Relaxed structures from a DFT study of S on Rh's site at the coherent twin boundary on (111) in Rh (Fm-3m)

They can include metastable forms and reference structures, such as a clean host or a free molecule. Learned potentials proposed many of the starting structures, and made any amorphous part.

A guest at one site (Rh191S), relaxed in r2SCAN:
192
Lattice="8.0634 -4.6554 0 0 9.3109 0 0 0 35.1183" pbc="T T T"
Rh 4.032 -2.328 -0.002
Rh 6.719 -2.327 -0.002
S 0 0 -0.002
Rh 2.689 0 -0.002
Rh 5.376 0 -0.002
Rh 1.344 2.329 -0.002
Rh 4.032 2.328 -0.002
Rh 6.719 2.327 -0.002
Rh 0 4.655 -0.002
Rh 2.688 4.655 -0.002
Rh 5.375 4.655 -0.002
Rh 1.344 6.982 -0.002
Rh 5.381 -3.107 2.191
Rh 1.348 -0.778 2.204
Rh 4.035 -0.779 2.194
Rh 6.721 -0.771 2.194
Rh 2.682 1.549 2.191
Rh 0 1.556 2.204
Rh 5.371 1.551 2.194
Rh 1.343 3.884 2.194
Rh 4.028 3.876 2.194
Rh 6.716 3.877 2.204
Rh 0 6.213 2.191
Rh 2.692 6.206 2.194
Rh 6.721 -3.88 4.396
Rh 2.69 -1.553 4.394
Rh 5.379 -1.552 4.389
Rh 1.342 0.775 4.396
Rh 4.03 0.773 4.389
Rh 6.718 0.779 4.389
Rh 0 3.107 4.394
Rh 2.685 3.103 4.389
Rh 5.373 3.102 4.394
Rh 1.345 5.434 4.389
Rh 4.034 5.429 4.389
Rh 0 7.761 4.396
Rh 4.029 -2.326 6.572
Rh 6.718 -2.328 6.58
Rh 0 0 6.58
Rh 2.688 0.001 6.58
Rh 5.376 0 6.579
Rh 1.345 2.327 6.58
Rh 4.034 2.329 6.572
Rh 6.721 2.327 6.58
Rh 0 4.653 6.572
Rh 2.688 4.655 6.579
Rh 5.375 4.657 6.58
Rh 1.343 6.982 6.58
Rh 5.375 -3.103 8.776
Rh 1.344 -0.776 8.778
Rh 4.032 -0.776 8.779
Rh 6.72 -0.776 8.779
Rh 0 1.552 8.778
Rh 2.688 1.552 8.776
Rh 5.375 1.552 8.779
Rh 1.344 3.88 8.779
Rh 4.031 3.879 8.779
Rh 6.719 3.879 8.778
Rh 0 6.207 8.776
Rh 2.688 6.207 8.779
Rh 4.032 -2.328 10.978
Rh 6.72 -2.327 10.979
Rh 0 0 10.978
Rh 2.688 0 10.979
Rh 5.376 0 10.978
Rh 1.344 2.328 10.979
Rh 4.031 2.328 10.978
Rh 6.719 2.328 10.979
Rh 0 4.656 10.978
Rh 2.688 4.655 10.978
Rh 5.375 4.655 10.979
Rh 1.344 6.983 10.979
Rh 6.719 -3.879 13.165
Rh 2.688 -1.552 13.165
Rh 5.376 -1.552 13.165
Rh 1.344 0.776 13.165
Rh 4.032 0.776 13.165
Rh 6.719 0.776 13.165
Rh 0 3.103 13.165
Rh 2.688 3.104 13.165
Rh 5.376 3.104 13.165
Rh 1.344 5.431 13.165
Rh 4.032 5.431 13.165
Rh 0 7.759 13.165
Rh 5.376 -3.104 15.362
Rh 1.344 -0.776 15.361
Rh 4.032 -0.776 15.362
Rh 6.72 -0.776 15.362
Rh 0 1.552 15.361
Rh 2.688 1.552 15.362
Rh 5.375 1.552 15.362
Rh 1.344 3.88 15.362
Rh 4.032 3.879 15.362
Rh 6.72 3.88 15.361
Rh 0 6.207 15.362
Rh 2.688 6.207 15.362
Rh 4.032 -2.328 17.557
Rh 6.72 -2.328 17.557
Rh 0 0 17.557
Rh 2.688 0 17.557
Rh 5.376 0 17.557
Rh 1.344 2.328 17.557
Rh 4.032 2.328 17.557
Rh 6.72 2.328 17.557
Rh 0 4.655 17.557
Rh 2.688 4.655 17.557
Rh 5.376 4.655 17.557
Rh 1.344 6.983 17.557
Rh 6.72 -3.88 19.752
Rh 2.688 -1.552 19.752
Rh 5.375 -1.552 19.752
Rh 1.344 0.776 19.752
Rh 4.032 0.776 19.752
Rh 6.72 0.776 19.752
Rh 0 3.103 19.752
Rh 2.688 3.103 19.752
Rh 5.376 3.104 19.752
Rh 1.344 5.431 19.752
Rh 4.032 5.432 19.752
Rh 0 7.759 19.752
Rh 5.376 -3.104 21.948
Rh 1.344 -0.776 21.948
Rh 4.032 -0.776 21.948
Rh 6.719 -0.776 21.948
Rh 0 1.552 21.948
Rh 2.688 1.552 21.948
Rh 5.376 1.552 21.948
Rh 1.344 3.88 21.948
Rh 4.032 3.879 21.948
Rh 6.719 3.879 21.948
Rh 0 6.207 21.948
Rh 2.688 6.207 21.948
Rh 4.031 -2.328 24.136
Rh 6.719 -2.328 24.135
Rh 0 0 24.136
Rh 2.688 0 24.135
Rh 5.376 0 24.136
Rh 1.344 2.328 24.135
Rh 4.032 2.328 24.136
Rh 6.72 2.327 24.135
Rh 0 4.655 24.136
Rh 2.688 4.655 24.136
Rh 5.375 4.656 24.135
Rh 1.344 6.983 24.135
Rh 6.719 -3.879 26.335
Rh 2.688 -1.552 26.337
Rh 5.375 -1.552 26.335
Rh 1.344 0.776 26.335
Rh 4.032 0.776 26.335
Rh 6.72 0.776 26.335
Rh 0 3.104 26.337
Rh 2.688 3.104 26.335
Rh 5.375 3.103 26.337
Rh 1.344 5.431 26.335
Rh 4.031 5.432 26.335
Rh 0 7.759 26.335
Rh 4.034 -2.329 28.541
Rh 6.721 -2.327 28.533
Rh 0 0 28.534
Rh 2.688 -0.001 28.533
Rh 5.376 0 28.535
Rh 1.343 2.329 28.533
Rh 4.029 2.326 28.541
Rh 6.718 2.328 28.533
Rh 0 4.658 28.541
Rh 2.688 4.655 28.535
Rh 5.375 4.654 28.533
Rh 1.345 6.984 28.533
Rh 5.373 -3.102 30.72
Rh 1.342 -0.775 30.718
Rh 4.03 -0.773 30.725
Rh 6.718 -0.779 30.725
Rh 0 1.55 30.718
Rh 2.69 1.553 30.72
Rh 5.379 1.552 30.725
Rh 1.345 3.877 30.725
Rh 4.034 3.882 30.725
Rh 6.721 3.88 30.718
Rh 0 6.204 30.72
Rh 2.685 6.208 30.725
Rh 6.716 -3.877 32.91
Rh 5.371 -1.551 32.92
Rh 2.682 -1.549 32.922
Rh 1.348 0.778 32.91
Rh 4.035 0.779 32.92
Rh 6.721 0.771 32.92
Rh 0 3.097 32.922
Rh 2.692 3.105 32.92
Rh 5.381 3.107 32.922
Rh 1.343 5.427 32.92
Rh 4.028 5.435 32.92
Rh 0 7.755 32.91

A guest at one site (Rh191S), relaxed in r2SCAN:
192
Lattice="8.0634 -4.6554 0 0 9.3109 0 0 0 35.1183" pbc="T T T"
Rh 5.372 -3.102 2.186
Rh 8.061 -3.104 2.185
Rh 1.339 -0.773 2.185
Rh 4.028 -0.773 2.184
Rh 6.721 -0.777 2.195
Rh 2.683 1.554 2.191
Rh 5.371 1.553 2.184
Rh 8.06 1.553 2.186
Rh 1.342 3.881 2.185
Rh 4.026 3.882 2.185
Rh 6.712 3.879 2.196
Rh 2.684 6.214 2.196
Rh 6.716 -3.875 4.384
Rh 5.367 -1.55 4.383
Rh 8.054 -1.547 4.373
Rh 1.34 0.779 4.386
Rh 4.026 0.779 4.38
Rh 6.714 0.781 4.383
Rh 2.682 3.104 4.386
Rh 5.377 3.109 4.376
Rh 1.338 5.431 4.384
Rh 4.029 5.429 4.384
Rh 0 7.762 4.384
Rh 2.684 7.755 4.376
Rh 6.714 -2.322 6.569
Rh 0.003 0.013 6.573
Rh 2.675 0.009 6.557
Rh 5.366 0.005 6.557
Rh 8.055 0.001 6.569
Rh 1.333 2.334 6.579
Rh 4.017 2.333 6.557
Rh 6.719 2.331 6.566
Rh 2.678 4.646 6.573
Rh 5.374 4.655 6.574
Rh 1.343 6.984 6.574
Rh 4.028 6.981 6.566
Rh 5.378 -3.106 8.776
Rh 8.045 -3.106 8.763
Rh 4.023 -0.786 8.761
Rh 6.731 -0.783 8.772
Rh 5.38 1.564 8.761
Rh 1.336 3.895 8.763
Rh 4.014 3.903 8.76
Rh 6.724 3.861 8.773
Rh 0.003 6.205 8.776
Rh 2.706 6.212 8.773
Rh 1.315 8.538 8.76
S 3.074 1.328 9.136
Rh 8.057 -4.647 10.967
Rh 6.72 -2.327 10.978
Rh 2.675 -0.017 10.996
Rh 5.395 -0.012 10.991
Rh 1.321 2.34 10.958
Rh 4.039 2.346 10.996
Rh 6.732 2.331 10.989
Rh -0.001 4.654 10.978
Rh 2.677 4.656 10.967
Rh 5.378 4.654 10.979
Rh 1.346 6.981 10.979
Rh 4.034 6.97 10.989
Rh 6.724 -3.88 13.167
Rh 5.376 -1.555 13.168
Rh 1.349 0.772 13.167
Rh 4.038 0.772 13.184
Rh 6.722 0.776 13.168
Rh 0 3.103 13.176
Rh 2.694 3.101 13.167
Rh 5.394 3.106 13.19
Rh 1.346 5.428 13.167
Rh 4.035 5.423 13.168
Rh 2.694 7.741 13.19
Rh 0.008 7.759 13.168
Rh 1.348 -0.778 15.366
Rh 4.036 -0.779 15.368
Rh 6.728 -0.781 15.359
Rh 0.006 1.549 15.364
Rh 2.69 1.55 15.365
Rh 5.38 1.549 15.368
Rh 1.349 3.875 15.364
Rh 4.035 3.876 15.366
Rh 6.728 3.88 15.372
Rh 0.005 6.205 15.367
Rh 2.691 6.199 15.372
Rh 5.38 6.203 15.367
Rh 4.035 -2.33 17.562
Rh 6.722 -2.329 17.561
Rh 2.692 -0.002 17.56
Rh 5.38 -0.003 17.557
Rh 1.347 2.325 17.56
Rh 4.035 2.325 17.56
Rh 6.723 2.325 17.562
Rh 0.002 4.654 17.561
Rh 2.69 4.655 17.558
Rh 5.378 4.653 17.563
Rh 1.347 6.981 17.563
Rh 0.001 9.308 17.558
Rh 6.722 -3.881 19.755
Rh 2.69 -1.553 19.756
Rh 5.378 -1.554 19.755
Rh 1.346 0.775 19.754
Rh 4.033 0.775 19.755
Rh 6.722 0.774 19.755
Rh 0.002 3.102 19.755
Rh 2.69 3.101 19.754
Rh 5.378 3.102 19.756
Rh 1.346 5.429 19.755
Rh 4.034 5.429 19.756
Rh 0.003 7.758 19.756
Rh 5.377 -3.105 21.951
Rh 1.345 -0.777 21.95
Rh 4.033 -0.778 21.95
Rh 6.721 -0.777 21.95
Rh 0.002 1.55 21.95
Rh 2.69 1.55 21.952
Rh 5.377 1.55 21.95
Rh 1.346 3.878 21.95
Rh 4.033 3.878 21.95
Rh 6.722 3.878 21.95
Rh 0.002 6.206 21.951
Rh 2.689 6.205 21.95
Rh 4.033 -2.329 24.137
Rh 6.721 -2.329 24.137
Rh 0.001 -0.001 24.137
Rh 2.689 -0.001 24.137
Rh 5.377 -0.001 24.137
Rh 1.345 2.326 24.137
Rh 4.033 2.327 24.137
Rh 6.72 2.327 24.137
Rh 0.001 4.654 24.137
Rh 2.689 4.655 24.137
Rh 5.377 4.654 24.137
Rh 1.345 6.982 24.137
Rh 6.719 -3.88 26.336
Rh 2.688 -1.552 26.336
Rh 5.375 -1.553 26.336
Rh 1.344 0.776 26.336
Rh 4.031 0.775 26.336
Rh 6.72 0.776 26.336
Rh 0 3.103 26.336
Rh 2.688 3.103 26.336
Rh 5.375 3.103 26.336
Rh 1.344 5.431 26.336
Rh 4.032 5.431 26.336
Rh 0 7.758 26.336
Rh 4.031 -2.328 28.536
Rh 6.719 -2.328 28.535
Rh 2.687 0.001 28.536
Rh 5.375 0 28.535
Rh 8.062 0 28.535
Rh 1.344 2.327 28.536
Rh 4.03 2.327 28.536
Rh 6.718 2.328 28.536
Rh 2.687 4.656 28.535
Rh 5.375 4.655 28.535
Rh 8.062 4.655 28.535
Rh 1.343 6.983 28.535
Rh 5.374 -3.103 30.721
Rh 8.062 -3.103 30.721
Rh 1.342 -0.776 30.721
Rh 4.03 -0.776 30.721
Rh 6.718 -0.775 30.723
Rh 2.686 1.552 30.723
Rh 5.374 1.552 30.721
Rh 8.062 1.552 30.721
Rh 1.342 3.88 30.721
Rh 4.03 3.88 30.721
Rh 6.718 3.88 30.723
Rh 2.686 6.207 30.723
Rh 6.717 -3.879 32.918
Rh 2.685 -1.551 32.917
Rh 5.373 -1.551 32.918
Rh 8.061 -1.551 32.917
Rh 1.342 0.777 32.916
Rh 4.029 0.777 32.915
Rh 6.717 0.777 32.918
Rh 2.685 3.103 32.916
Rh 5.373 3.104 32.917
Rh 8.061 3.104 32.918
Rh 1.342 5.432 32.918
Rh 4.03 5.432 32.918
Rh 6.716 -2.326 35.111
Rh 2.685 0.002 35.111
Rh 5.374 0 35.113
Rh 8.06 0.001 35.111
Rh 1.341 2.329 35.112
Rh 4.028 2.329 35.111
Rh 6.717 2.33 35.111
Rh 2.685 4.658 35.113
Rh 5.373 4.656 35.111
Rh 8.059 4.656 35.113
Rh 1.342 6.984 35.111
Rh 4.028 6.984 35.111

A guest at one site (Rh191S), relaxed in r2SCAN:
192
Lattice="8.0634 -4.6554 0 0 9.3109 0 0 0 35.1183" pbc="T T T"
Rh 4.042 6.976 0
Rh 4.035 -0.776 2.189
Rh 6.724 -0.781 2.192
Rh 0.007 1.547 2.189
Rh 2.707 1.553 2.169
Rh 5.384 1.551 2.192
Rh 1.348 3.871 2.192
Rh 4.038 3.877 2.192
Rh 6.727 3.874 2.189
Rh 0.007 6.189 2.169
Rh 2.689 6.203 2.189
Rh 5.377 6.205 2.183
Rh 1.351 8.53 2.17
Rh 5.377 -1.552 4.39
Rh 8.055 -1.553 4.403
Rh 1.355 0.794 4.364
Rh 4.048 0.778 4.379
Rh 6.724 0.773 4.389
Rh 2.692 3.099 4.389
Rh 5.372 3.11 4.403
Rh 8.052 3.084 4.364
Rh 1.349 5.414 4.379
Rh 4.032 5.429 4.39
Rh 6.695 5.444 4.397
Rh 2.711 7.745 4.373
S 0.393 9.083 6.22
Rh 6.716 -2.325 6.592
Rh 2.695 0.006 6.589
Rh 5.385 -0.004 6.579
Rh 1.323 2.34 6.602
Rh 4.039 2.307 6.584
Rh 6.697 2.338 6.602
Rh 2.695 4.648 6.579
Rh 0.021 4.657 6.584
Rh 5.37 4.655 6.592
Rh 1.341 6.973 6.589
Rh 4.046 6.974 6.579
Rh 8.049 -3.101 8.794
Rh 4.025 -0.776 8.781
Rh 6.717 -0.771 8.783
Rh 2.669 1.555 8.788
Rh 5.366 1.554 8.786
Rh 8.05 1.565 8.788
Rh 1.336 3.885 8.786
Rh 4.025 3.877 8.783
Rh 6.709 3.889 8.794
Rh 2.684 6.211 8.781
Rh 5.38 6.204 8.777
Rh 1.329 8.542 8.81
Rh 6.71 -2.323 10.986
Rh 2.681 0.005 10.986
Rh 5.368 0.002 10.981
Rh 8.056 0.002 10.986
Rh 1.336 2.332 10.988
Rh 4.025 2.331 10.986
Rh 6.71 2.33 10.988
Rh 2.681 4.659 10.981
Rh 5.366 4.66 10.986
Rh 8.052 4.661 10.972
Rh 1.335 6.985 10.986
Rh 4.023 6.987 10.983
Rh 5.371 -1.55 13.167
Rh 8.057 -1.548 13.174
Rh 1.336 0.778 13.171
Rh 4.024 0.777 13.167
Rh 6.712 0.78 13.167
Rh 2.679 3.107 13.167
Rh 5.368 3.106 13.174
Rh 8.057 3.108 13.171
Rh 1.338 5.436 13.167
Rh 4.027 5.433 13.167
Rh 6.714 5.433 13.17
Rh 2.682 7.761 13.172
Rh 8.058 -3.102 15.366
Rh 4.027 -0.774 15.365
Rh 6.714 -0.774 15.366
Rh 2.683 1.554 15.365
Rh 5.37 1.553 15.366
Rh 8.058 1.553 15.365
Rh 1.339 3.882 15.366
Rh 4.026 3.882 15.366
Rh 6.714 3.881 15.366
Rh 2.682 6.209 15.365
Rh 5.369 6.21 15.365
Rh 1.339 8.537 15.365
Rh 6.715 -2.327 17.561
Rh 2.683 0.001 17.561
Rh 5.371 0.001 17.558
Rh 8.059 0.002 17.558
Rh 1.34 2.329 17.561
Rh 4.027 2.329 17.558
Rh 6.715 2.329 17.561
Rh 2.684 4.657 17.558
Rh 5.371 4.657 17.561
Rh 8.059 4.657 17.56
Rh 1.339 6.985 17.561
Rh 4.028 6.984 17.559
Rh 5.372 -1.551 19.754
Rh 8.06 -1.551 19.755
Rh 1.341 0.777 19.754
Rh 4.029 0.776 19.754
Rh 6.716 0.776 19.754
Rh 2.685 3.105 19.754
Rh 5.373 3.104 19.755
Rh 8.06 3.104 19.754
Rh 1.341 5.432 19.754
Rh 4.028 5.432 19.754
Rh 6.716 5.432 19.754
Rh 2.685 7.76 19.754
Rh 8.062 -3.104 21.95
Rh 4.03 -0.776 21.949
Rh 6.718 -0.776 21.949
Rh 2.686 1.552 21.949
Rh 5.374 1.552 21.949
Rh 8.062 1.552 21.949
Rh 1.342 3.88 21.949
Rh 4.03 3.879 21.949
Rh 6.718 3.88 21.95
Rh 2.686 6.207 21.949
Rh 5.374 6.207 21.949
Rh 1.342 8.535 21.95
Rh 6.719 -2.328 24.136
Rh 2.687 -0.001 24.136
Rh 5.375 -0.001 24.136
Rh 8.063 -0.001 24.136
Rh 1.343 2.327 24.136
Rh 4.031 2.327 24.136
Rh 6.719 2.327 24.136
Rh 2.687 4.655 24.136
Rh 5.375 4.655 24.136
Rh 1.343 6.982 24.136
Rh 4.031 6.983 24.136
Rh -0.001 9.31 24.135
Rh 5.377 -1.554 26.335
Rh 1.344 0.774 26.335
Rh 4.032 0.774 26.335
Rh 6.72 0.775 26.335
Rh 0.001 3.102 26.335
Rh 2.688 3.102 26.335
Rh 5.376 3.102 26.335
Rh 1.345 5.43 26.335
Rh 4.033 5.43 26.335
Rh 6.72 5.43 26.335
Rh 0.001 7.758 26.335
Rh 2.689 7.757 26.335
Rh 6.722 -2.33 28.534
Rh 2.69 -0.002 28.534
Rh 5.378 -0.002 28.534
Rh 1.346 2.325 28.534
Rh 4.034 2.326 28.534
Rh 6.722 2.325 28.534
Rh 0.002 4.652 28.534
Rh 2.69 4.653 28.534
Rh 5.378 4.653 28.534
Rh 1.346 6.98 28.534
Rh 4.033 6.981 28.535
Rh 0.003 9.308 28.533
Rh 4.035 -0.779 30.722
Rh 6.723 -0.779 30.721
Rh 0.003 1.549 30.722
Rh 2.691 1.548 30.72
Rh 5.38 1.55 30.721
Rh 1.347 3.875 30.721
Rh 4.035 3.877 30.721
Rh 6.723 3.877 30.722
Rh 0.003 6.205 30.72
Rh 2.691 6.205 30.722
Rh 5.379 6.204 30.721
Rh 1.346 8.533 30.72
Rh 5.379 -1.555 32.916
Rh 1.349 0.772 32.916
Rh 4.037 0.772 32.914
Rh 6.724 0.772 32.914
Rh 0.004 3.101 32.92
Rh 2.692 3.099 32.914
Rh 5.379 3.099 32.92
Rh 1.349 5.427 32.914
Rh 4.035 5.429 32.916
Rh 6.724 5.428 32.916
Rh 0.005 7.755 32.916
Rh 2.694 7.754 32.919
Rh 6.726 -2.332 35.112
Rh 2.695 -0.004 35.108
Rh 5.383 -0.004 35.111
Rh 1.349 2.323 35.111
Rh 4.042 2.326 35.106
Rh 6.725 2.324 35.111
Rh 0.006 4.646 35.106
Rh 2.694 4.65 35.111
Rh 5.382 4.651 35.112
Rh 1.35 6.978 35.108
Rh 0.004 9.307 35.11

A guest at one site (Rh191S), relaxed in r2SCAN:
192
Lattice="8.0634 -4.6554 0 0 9.3109 0 0 0 35.1183" pbc="T T T"
Rh 5.377 -3.099 2.192
Rh 8.044 -3.106 2.17
Rh 4.026 -0.784 2.206
Rh 6.707 -0.765 2.183
Rh 2.707 1.55 2.17
Rh 5.374 1.557 2.192
Rh 1.344 3.905 2.175
Rh 4.044 3.891 2.183
Rh 6.725 3.871 2.206
Rh 0 6.207 2.193
Rh 2.688 6.207 2.193
Rh 1.344 8.507 2.199
S 1.344 1.24 4.038
Rh 5.388 -1.535 4.395
Rh 8.052 -1.547 4.401
Rh 4.033 0.751 4.413
Rh 6.715 0.785 4.39
Rh 2.699 3.108 4.401
Rh 5.363 3.12 4.395
Rh 8.061 3.095 4.402
Rh 1.344 5.447 4.392
Rh 4.036 5.441 4.39
Rh 6.718 5.406 4.413
Rh 2.69 7.751 4.402
Rh 6.724 -2.35 6.588
Rh 2.683 -0.017 6.591
Rh 5.378 -0.012 6.584
Rh 1.344 2.297 6.608
Rh 4.027 2.306 6.588
Rh 6.715 2.322 6.58
Rh 5.373 4.644 6.584
Rh 0.002 4.652 6.578
Rh 2.686 4.652 6.578
Rh 1.344 6.989 6.577
Rh 4.036 6.977 6.58
Rh 0.004 9.294 6.591
Rh 4.03 -0.782 8.793
Rh 6.724 -0.784 8.781
Rh 0.001 1.544 8.787
Rh 2.686 1.544 8.787
Rh 5.374 1.543 8.782
Rh 8.062 1.546 8.779
Rh 1.344 3.873 8.79
Rh 4.027 3.872 8.781
Rh 6.721 3.874 8.793
Rh 2.689 6.202 8.779
Rh 5.377 6.198 8.782
Rh 1.344 8.527 8.787
Rh 6.719 -2.333 10.985
Rh 2.688 -0.006 10.985
Rh 5.376 -0.008 10.98
Rh 1.344 2.323 10.986
Rh 4.032 2.323 10.985
Rh 6.718 2.323 10.98
Rh 5.375 4.648 10.98
Rh 0.001 4.651 10.981
Rh 2.686 4.651 10.981
Rh 1.344 6.976 10.983
Rh 4.033 6.978 10.98
Rh -0.001 9.305 10.985
Rh 5.374 -1.556 13.169
Rh 1.344 0.771 13.17
Rh 4.032 0.772 13.17
Rh 6.72 0.771 13.167
Rh -0.001 3.099 13.17
Rh 2.688 3.099 13.17
Rh 5.377 3.099 13.169
Rh 1.344 5.426 13.169
Rh 4.031 5.427 13.167
Rh 6.719 5.427 13.17
Rh 0 7.754 13.17
Rh 2.687 7.754 13.17
Rh 4.032 -0.78 15.365
Rh 6.72 -0.78 15.365
Rh 0 1.548 15.365
Rh 2.688 1.548 15.365
Rh 5.375 1.548 15.365
Rh 1.344 3.877 15.365
Rh 4.031 3.876 15.365
Rh 6.719 3.875 15.365
Rh 0 6.204 15.365
Rh 2.687 6.204 15.365
Rh 5.376 6.204 15.365
Rh 1.344 8.532 15.365
Rh 6.719 -2.33 17.559
Rh 2.688 -0.003 17.559
Rh 5.376 -0.002 17.559
Rh 1.344 2.325 17.559
Rh 4.032 2.325 17.559
Rh 6.72 2.325 17.559
Rh 0 4.653 17.559
Rh 2.688 4.653 17.559
Rh 5.375 4.653 17.559
Rh 1.344 6.98 17.559
Rh 4.031 6.981 17.559
Rh 0 9.308 17.559
Rh 5.375 -1.553 19.753
Rh 1.344 0.774 19.754
Rh 4.032 0.774 19.753
Rh 6.719 0.774 19.754
Rh 0 3.102 19.753
Rh 2.688 3.102 19.753
Rh 5.376 3.102 19.753
Rh 1.344 5.43 19.753
Rh 4.032 5.43 19.754
Rh 6.719 5.43 19.753
Rh 0 7.758 19.753
Rh 2.688 7.758 19.753
Rh 5.376 -3.104 21.949
Rh 1.344 -0.777 21.948
Rh 4.032 -0.777 21.949
Rh 6.719 -0.776 21.949
Rh 0 1.551 21.948
Rh 2.688 1.551 21.948
Rh 5.376 1.551 21.949
Rh 1.344 3.879 21.949
Rh 4.032 3.879 21.949
Rh 6.719 3.879 21.949
Rh 0 6.207 21.949
Rh 2.688 6.207 21.949
Rh 4.032 -2.327 24.135
Rh 6.719 -2.327 24.135
Rh 0 0.001 24.135
Rh 2.687 0.001 24.135
Rh 5.376 0.001 24.135
Rh 1.344 2.328 24.135
Rh 4.032 2.328 24.135
Rh 6.719 2.328 24.135
Rh 0 4.656 24.135
Rh 2.688 4.656 24.135
Rh 5.375 4.656 24.135
Rh 1.344 6.984 24.135
Rh 6.719 -3.878 26.334
Rh 2.688 -1.55 26.334
Rh 5.375 -1.55 26.334
Rh 1.344 0.779 26.332
Rh 4.032 0.778 26.334
Rh 6.719 0.778 26.334
Rh 0 3.106 26.334
Rh 2.688 3.106 26.334
Rh 5.376 3.106 26.334
Rh 1.344 5.433 26.335
Rh 4.032 5.433 26.334
Rh 0 7.761 26.334
Rh 4.031 -2.324 28.533
Rh 6.72 -2.325 28.533
Rh 0 0.003 28.534
Rh 2.687 0.003 28.534
Rh 5.374 0.003 28.533
Rh 1.344 2.33 28.532
Rh 4.031 2.331 28.533
Rh 6.72 2.331 28.533
Rh 0 4.659 28.534
Rh 2.687 4.659 28.534
Rh 5.377 4.658 28.533
Rh 1.344 6.986 28.533
Rh 5.376 -3.099 30.717
Rh 1.344 -0.771 30.72
Rh 4.033 -0.772 30.723
Rh 6.719 -0.771 30.718
Rh 0 1.557 30.719
Rh 2.687 1.557 30.719
Rh 5.375 1.556 30.717
Rh 1.344 3.885 30.722
Rh 4.032 3.885 30.718
Rh 6.718 3.883 30.723
Rh 0 6.211 30.72
Rh 2.688 6.211 30.72
Rh 6.72 -3.874 32.915
Rh 2.688 -1.546 32.916
Rh 5.371 -1.544 32.911
Rh 8.062 -1.545 32.913
Rh 1.344 0.78 32.915
Rh 4.031 0.781 32.915
Rh 6.718 0.783 32.915
Rh 2.689 3.11 32.913
Rh 5.38 3.112 32.911
Rh 1.344 5.442 32.923
Rh 4.033 5.438 32.915
Rh 0 7.765 32.916
Rh 4.03 -2.323 35.114
Rh 6.709 -2.314 35.093
Rh -0.001 0.007 35.111
Rh 2.688 0.007 35.111
Rh 5.371 0.007 35.114
Rh 8.061 0.002 35.112
Rh 1.344 2.335 35.093
Rh 4.042 2.342 35.093
Rh 6.721 2.332 35.114
Rh 2.69 4.657 35.112
Rh 5.38 4.662 35.114
Rh 1.344 6.985 35.107
